Relaxed point defects in Sb2AsS2 (C2/m)

Each is one defect in a periodic cell, named by the atoms that it adds and removes. Nearby atoms may have rearranged, and its site needn't be the most stable one. Unless it was free, the lattice is the bulk crystal's, which may come from another functional.

S in place of one Sb atom (As10S21Sb19, charge -1), loosely relaxed in r2SCAN+rVV10:
50
Lattice="10.892 0 -0.1349 5.446 -9.878 -0.0674 -5.3515 0 -11.3523" pbc="T T T"
S 9.433 -7.945 -10.711
S 4.031 -5.918 -10.593
S 3.967 -1.945 -10.64
S -1.41 -3.984 -10.526
S -1.464 -0.003 -10.5
Sb 7.069 -4.031 -10.403
Sb 6.976 -8.055 -10.331
Sb 1.615 -5.932 -10.34
Sb 1.525 -1.919 -10.269
Sb -3.87 -0.04 -10.115
S 1.57 -0.033 -8.617
S 7.318 -6.009 -8.505
S 7.297 -1.959 -8.454
S 1.85 -7.905 -8.411
S 1.877 -3.863 -8.444
Sb 4.277 -7.861 -7.773
Sb 9.704 -6.066 -7.793
Sb 4.269 -3.787 -7.731
Sb -1.163 -1.988 -7.682
S 9.771 -9.867 -7.225
As 9.463 -4.019 -6.001
As 4.129 -9.858 -5.92
As 4.022 -5.845 -5.947
As 12.609 -9.852 -5.816
As 9.484 -8.039 -5.848
As 4.04 -1.809 -5.794
As 7.052 -7.924 -5.691
As 7.05 -3.96 -5.696
As 1.614 -5.892 -5.62
As 1.586 -1.928 -5.625
Sb 12.242 -7.906 -3.955
Sb 6.645 -9.865 -3.871
Sb 6.767 -5.925 -3.856
Sb 6.793 -1.94 -3.911
Sb 1.306 -3.917 -3.815
S 9.159 -5.986 -3.142
S 3.717 -3.906 -3.077
S 9.158 -1.998 -3.132
S 3.721 -7.875 -3.045
S 3.619 -0.006 -2.996
Sb 14.811 -9.869 -1.278
Sb 9.356 -7.893 -1.254
Sb 9.343 -3.913 -1.275
Sb 3.898 -5.951 -1.176
Sb 3.907 -1.987 -1.205
S 12.373 -9.858 -1.071
S 12.374 -5.816 -1.09
S 6.947 -4.054 -1.06
S 6.936 -7.871 -0.9
S 1.495 -1.993 -0.838

S in place of one Sb atom (As10S21Sb19, charge -3), loosely relaxed in r2SCAN+rVV10:
50
Lattice="10.892 0 -0.1349 5.446 -9.878 -0.0674 -5.3515 0 -11.3523" pbc="T T T"
S -4.201 -1.147 -10.986
S -1.33 -0.11 -10.691
S 9.497 -7.954 -10.595
S 4.022 -5.961 -10.548
S -1.524 -3.724 -10.518
S 3.929 -1.917 -10.529
Sb 7.059 -7.82 -10.396
Sb 1.604 -6.156 -10.31
Sb 1.504 -1.925 -10.285
Sb 6.976 -3.527 -10.058
S 7.249 -9.853 -8.481
S 1.804 -7.956 -8.497
S 7.303 -5.89 -8.493
S 1.804 -3.92 -8.44
S 7.197 -2 -8.091
Sb 9.668 -9.858 -7.852
Sb 4.143 -7.908 -7.799
Sb 9.705 -5.883 -7.821
Sb 4.171 -3.939 -7.731
Sb -1.26 -1.948 -7.593
As 9.476 -7.867 -6.015
As 3.997 -9.815 -5.871
As 3.976 -5.938 -5.934
As 9.483 -3.963 -5.931
As 4 -1.945 -5.911
As 1.573 -5.991 -5.675
As 12.495 -9.87 -5.645
As 7.073 -7.852 -5.636
As 7.057 -3.989 -5.591
As 1.593 -1.923 -5.578
Sb 12.243 -7.867 -3.862
Sb 1.257 -4.007 -3.892
Sb 6.856 -9.831 -3.777
Sb 6.86 -2.003 -3.77
Sb 6.841 -5.931 -3.731
S 9.288 -9.777 -3.169
S 9.239 -5.873 -3.084
S 3.649 -4.048 -3.123
S 9.241 -2.006 -3.076
S 3.749 -7.853 -3.038
S 1.693 -2.013 -1.39
Sb 3.852 -5.883 -1.337
Sb 9.399 -4.037 -1.281
Sb 9.381 -8.087 -1.123
Sb 4.171 -1.879 -1.076
S 12.448 -9.871 -0.964
S 6.954 -7.847 -1.04
S 12.377 -5.977 -1.032
S 6.997 -3.936 -0.963
Sb 9.478 -0.062 -0.983

S in place of one As atom (As9S21Sb20, charge +1), relaxed in r2SCAN+rVV10:
50
Lattice="10.892 0 -0.1349 5.446 -9.878 -0.0674 -5.3515 0 -11.3523" pbc="T T T"
S 9.476 -7.896 -10.692
S 4.012 -5.898 -10.638
S 4.025 -1.995 -10.648
S -1.434 -3.973 -10.55
S -1.429 -0.002 -10.532
Sb 7.056 -7.897 -10.41
Sb 1.601 -5.948 -10.279
Sb 7.044 -3.938 -10.315
Sb 1.609 -1.982 -10.325
Sb -3.853 -0.014 -10.233
S 7.271 -5.924 -8.516
S 1.833 -3.933 -8.462
S 7.275 -1.967 -8.493
S 1.83 -0.006 -8.494
S 1.814 -7.88 -8.439
Sb 9.671 -5.928 -7.795
Sb 4.21 -0.006 -7.78
Sb 4.208 -7.882 -7.706
Sb 4.227 -3.94 -7.725
Sb -1.216 -1.986 -7.623
As 9.419 -7.933 -6.005
As 3.952 -9.867 -5.862
As 3.971 -5.905 -5.888
As 9.422 -3.968 -5.949
As 3.982 -1.952 -5.921
As 7.006 -7.93 -5.672
As 1.561 -5.938 -5.579
As 7.01 -3.941 -5.625
As 1.57 -1.962 -5.593
S 7.146 -0.011 -5.48
Sb 12.241 -7.889 -3.846
Sb 6.746 -5.959 -3.841
Sb 1.296 -3.94 -3.764
Sb 1.314 -0.004 -3.753
Sb 6.8 -2.024 -3.717
S 3.725 -7.907 -3.073
S 9.152 -5.971 -3.137
S 3.701 -3.924 -3.053
S 9.191 -1.955 -3.146
S 3.709 -0.003 -3.04
Sb 14.844 -9.85 -1.319
Sb 9.369 -7.913 -1.267
Sb 9.385 -3.981 -1.282
Sb 3.932 -5.852 -1.196
Sb 3.914 -1.932 -1.17
S 12.399 -5.932 -1.081
S 6.949 -3.91 -1.083
S 12.417 -9.857 -1.042
S 6.953 -7.901 -0.94
S 1.499 -1.959 -0.865

S in place of one As atom (As9S21Sb20, charge -1), loosely relaxed in r2SCAN+rVV10:
50
Lattice="10.892 0 -0.1349 5.446 -9.878 -0.0674 -5.3515 0 -11.3523" pbc="T T T"
S 9.516 -7.887 -10.71
S 4.065 -9.87 -10.649
S 4.066 -5.871 -10.639
S -1.351 -4.01 -10.565
S 4.07 -2.006 -10.632
Sb 7.116 -7.881 -10.337
Sb 1.666 -6.031 -10.256
Sb 7.137 -3.883 -10.327
Sb 1.653 -2.023 -10.287
Sb -3.796 -0.023 -10.183
S 7.393 -9.867 -8.506
S 7.365 -5.91 -8.506
S 7.447 -1.934 -8.481
S 1.965 -7.933 -8.411
S 1.915 -3.965 -8.44
Sb 4.428 -7.911 -7.669
Sb 9.759 -5.939 -7.738
Sb 4.295 -3.971 -7.68
Sb -0.984 -1.972 -7.618
Sb 4.316 -0.013 -7.634
As 9.424 -7.909 -5.9
As 3.985 -5.952 -5.85
As 9.441 -3.95 -5.944
As 6.991 -7.818 -5.794
As 3.959 -1.999 -5.843
As -1.388 -0.005 -5.832
As 7.011 -3.874 -5.674
As 1.539 -2.057 -5.74
As 1.556 -5.98 -5.597
S 6.668 -0.012 -5.302
Sb 0.866 -0.001 -4.171
Sb 6.691 -5.904 -3.89
Sb 12.046 -7.917 -3.828
Sb 1.232 -3.957 -3.818
Sb 6.641 -1.971 -3.738
S 9.08 -1.928 -3.159
S 9.059 -9.858 -3.105
S 3.587 -7.953 -3.112
S 9.078 -5.942 -3.137
S 3.627 -3.916 -3.071
Sb 14.811 -9.845 -1.439
Sb 9.348 -7.961 -1.375
Sb 3.912 -1.83 -1.306
Sb 3.914 -5.833 -1.164
Sb 9.38 -3.963 -1.196
S 12.396 -5.904 -0.998
S 6.957 -0.005 -0.958
S 6.941 -7.898 -0.924
S 6.948 -3.93 -0.937
S 1.507 -1.97 -0.842

Sb in place of one S atom (As10S19Sb21, charge +2, atomic moments summing to 0.6 μB), loosely relaxed in r2SCAN+rVV10:
50
Lattice="10.8917 0 -0.1349 5.4458 -9.8781 -0.0674 -5.3514 0 -11.3521" pbc="T T T"
S 9.467 -7.901 -10.622
S 4.064 -6.007 -10.624
S 4.069 -1.963 -10.599
S -1.396 -0.012 -10.558
S -1.438 -4.009 -10.501
Sb 7.017 -3.95 -10.373
Sb 7.039 -7.899 -10.315
Sb 1.639 -2.009 -10.35
Sb 1.627 -5.992 -10.237
Sb -3.812 -0.064 -10.237
S 7.245 -9.835 -8.52
S 7.259 -5.898 -8.516
S 7.257 -1.978 -8.536
S 1.825 -7.889 -8.431
S 2.051 -4.024 -8.425
Sb 9.633 -9.805 -7.87
Sb 9.665 -5.87 -7.8
Sb 4.231 -7.887 -7.698
Sb -1.223 -1.976 -7.672
Sb 4.396 -3.992 -7.514
As 9.361 -7.877 -6.007
As 9.374 -3.932 -5.972
As 3.745 -1.823 -5.907
As -1.496 -0.005 -5.863
As 3.964 -5.982 -5.773
As 6.939 -7.813 -5.742
As 1.346 -2.013 -5.69
As 1.539 -5.922 -5.582
As 6.98 -3.942 -5.591
As 7.004 -0.007 -5.597
Sb 6.614 -9.837 -4.005
Sb 12.205 -7.883 -3.859
Sb 6.757 -5.93 -3.789
Sb 1.274 -3.945 -3.768
Sb 6.872 -1.966 -3.748
Sb 4.043 -0.291 -3.618
S 9.166 -5.887 -3.093
S 3.695 -3.972 -3.056
S 9.265 -1.959 -3.089
S 3.702 -7.919 -3.011
Sb 9.416 -3.875 -1.307
Sb 14.862 -9.856 -1.235
Sb 3.895 -5.954 -1.212
Sb 3.923 -2.078 -1.184
Sb 9.353 -7.752 -1.123
S 6.951 -7.885 -0.976
S 12.367 -5.926 -1.045
S 6.996 -3.923 -0.944
S 1.509 -1.968 -0.87
S 6.978 -0.057 -0.927

As in place of one Sb atom (As11S20Sb19, charge -1, atomic moments summing to 0.5 μB), loosely relaxed in r2SCAN+rVV10:
50
Lattice="10.8917 0 -0.1349 5.4458 -9.8781 -0.0674 -5.3514 0 -11.3521" pbc="T T T"
S 9.483 -7.972 -10.687
S 4.013 -5.964 -10.627
S -1.429 -3.927 -10.554
S 4.041 -1.952 -10.627
As -3.782 -0.008 -10.633
S -1.428 -0.023 -10.609
Sb 7.023 -7.952 -10.453
Sb 1.578 -1.962 -10.359
Sb 1.613 -5.987 -10.165
Sb 7.063 -3.901 -10.209
S 1.834 -7.911 -8.471
S 7.31 -5.891 -8.508
S 1.868 -3.981 -8.452
S 7.275 -1.968 -8.535
S 1.833 -0.013 -8.46
Sb 4.204 -7.903 -7.756
Sb 9.706 -5.931 -7.784
Sb 4.24 -0.007 -7.785
Sb 4.267 -3.975 -7.706
Sb -1.237 -1.988 -7.676
As 9.432 -7.922 -5.994
As 9.436 -3.955 -5.957
As 3.98 -5.944 -5.89
As 3.988 -1.971 -5.922
As -1.471 -0.002 -5.861
As 7.016 -7.92 -5.687
As 7.017 -3.953 -5.661
As 7.015 -0.008 -5.662
As 1.562 -5.935 -5.598
As 1.577 -1.977 -5.615
Sb 12.215 -7.911 -3.9
Sb 6.715 -5.945 -3.865
Sb 1.274 -3.944 -3.79
Sb 6.777 -1.978 -3.822
Sb 1.332 -0.009 -3.778
S 3.716 -7.911 -3.053
S 9.101 -5.966 -3.084
S 9.163 -2.002 -3.125
S 3.739 -0.016 -3.07
S 3.651 -3.96 -3.017
Sb 9.431 -7.955 -1.255
Sb 9.364 -3.953 -1.281
Sb 3.905 -5.954 -1.237
Sb 3.994 -1.947 -1.141
Sb 9.459 -0.018 -1.141
S 12.392 -5.992 -1.036
S 6.953 -3.911 -0.966
S 6.95 -8.073 -0.914
S 6.931 -0.003 -0.902
S 1.511 -1.805 -0.839
